Relaxed crystal structures

NaLaNb2O7 (I-4m2), relaxed in r2SCAN:
{"group": "I-4m2", "cell": {"a": 3.889, "c": 21.345}, "sites": [["Na", "2a", 0, 0, 0], ["La", "2c", 0, 0.5, 0.25], ["Nb", "4f", 0, 0.5, 0.6432], ["O", "2d", 0, 0.5, 0.75], ["O", "4e", 0, 0, 0.1626], ["O", "4e", 0, 0, 0.3361], ["O", "4f", 0, 0.5, 0.56]]}

Na2Nb4O11 (P1), relaxed in r2SCAN:
{"group": "P1", "cell": {"a": 6.479, "b": 6.119, "c": 6.518, "alpha": 100.53, "beta": 70.05, "gamma": 121.38}, "sites": [["Na", "1a", 0.833, 0, 0.5], ["Na", "1a", 0.1689, 0.6617, 0.4874], ["Nb", "1a", 0.3219, 0.011, -0.0014], ["Nb", "1a", 0.0111, 0.3751, -0.0094], ["Nb", "1a", 0.6323, 0.6365, 0.0077], ["Nb", "1a", 0.5012, 0.3198, 0.4834], ["O", "1a", 0.8083, -0.012, 0.0074], ["O", "1a", -0.0119, 0.7038, -0.0055], ["O", "1a", 0.2377, 0.2785, 0.0653], ["O", "1a", 0.3356, 0.7036, 0.0468], ["O", "1a", 0.6667, 0.2847, 0.9709], ["O", "1a", 0.2709, 0.0485, 0.3416], ["O", "1a", 0.8148, 0.3442, 0.3367], ["O", "1a", 0.5451, 0.5913, 0.3294], ["O", "1a", 0.661, 0.5822, 0.7056], ["O", "1a", 0.1579, 0.3582, 0.6974], ["O", "1a", 0.404, 0.0397, 0.6919]]}

Na2Nb4O11 (P1), relaxed in r2SCANh:
{"group": "P1", "cell": {"a": 6.458, "b": 6.102, "c": 6.497, "alpha": 100.5, "beta": 70.09, "gamma": 121.36}, "sites": [["Na", "1a", 0.833, 0, 0.5], ["Na", "1a", 0.1686, 0.6617, 0.4878], ["Nb", "1a", 0.3218, 0.0107, -0.0013], ["Nb", "1a", 0.011, 0.3747, -0.0096], ["Nb", "1a", 0.6322, 0.6363, 0.0078], ["Nb", "1a", 0.5014, 0.3198, 0.4834], ["O", "1a", 0.8077, -0.0124, 0.0076], ["O", "1a", -0.0119, 0.7037, -0.0058], ["O", "1a", 0.2378, 0.2783, 0.065], ["O", "1a", 0.3353, 0.7032, 0.0466], ["O", "1a", 0.6662, 0.2853, 0.9717], ["O", "1a", 0.2713, 0.0486, 0.3416], ["O", "1a", 0.8146, 0.3442, 0.3369], ["O", "1a", 0.5447, 0.5909, 0.3295], ["O", "1a", 0.6605, 0.582, 0.7058], ["O", "1a", 0.157, 0.3578, 0.6977], ["O", "1a", 0.4043, 0.0397, 0.6922]]}

Na2Nb4O11 (C2/m), relaxed in r2SCAN:
{"group": "C2/m", "cell": {"a": 6.464, "b": 10.301, "c": 6.374, "beta": 109.1}, "sites": [["Na", "4h", 0, 0.1637, 0.5], ["Nb", "2a", 0, 0, 0], ["Nb", "4g", 0, 0.3183, 0], ["Nb", "2d", 0.5, 0, 0.5], ["O", "2b", 0, 0.5, 0], ["O", "8j", 0.1628, 0.1494, 0.9355], ["O", "4i", 0.1872, 0, 0.3135], ["O", "8j", 0.5651, 0.1462, 0.3204]]}

Na2Nb4O11 (Cm), relaxed in r2SCAN:
{"group": "Cm", "cell": {"a": 6.155, "b": 10.608, "c": 6.449, "beta": 109.37}, "sites": [["Na", "4b", 0, 0.1619, 0], ["Nb", "2a", 0.0521, 0, 0.4996], ["Nb", "2a", 0.5102, 0, 0.0365], ["Nb", "4b", 0.4906, 0.1861, 0.5214], ["O", "2a", 0.1913, 0, 0.8114], ["O", "2a", 0.3896, 0, 0.5033], ["O", "2a", 0.8403, 0, 0.175], ["O", "4b", 0.0757, 0.3415, 0.8191], ["O", "4b", 0.1422, 0.1712, 0.4143], ["O", "4b", 0.3349, 0.3619, 0.5554], ["O", "4b", 0.4385, 0.1328, 0.1868]]}

Na2Nb3SbO11 (C2/m), no spin, relaxed in r2SCAN:
{"group": "C2/m", "cell": {"a": 6.463, "b": 10.319, "c": 6.308, "beta": 109.05}, "sites": [["Na", "4g", 0, 0.1617, 0], ["Nb", "2c", 0, 0, 0.5], ["Nb", "4h", 0, 0.3184, 0.5], ["Sb", "2b", 0, 0.5, 0], ["O", "2d", 0, 0.5, 0.5], ["O", "4i", 0.1855, 0, 0.8178], ["O", "8j", 0.0655, 0.3513, 0.8236], ["O", "8j", 0.163, 0.1491, 0.4355]]}
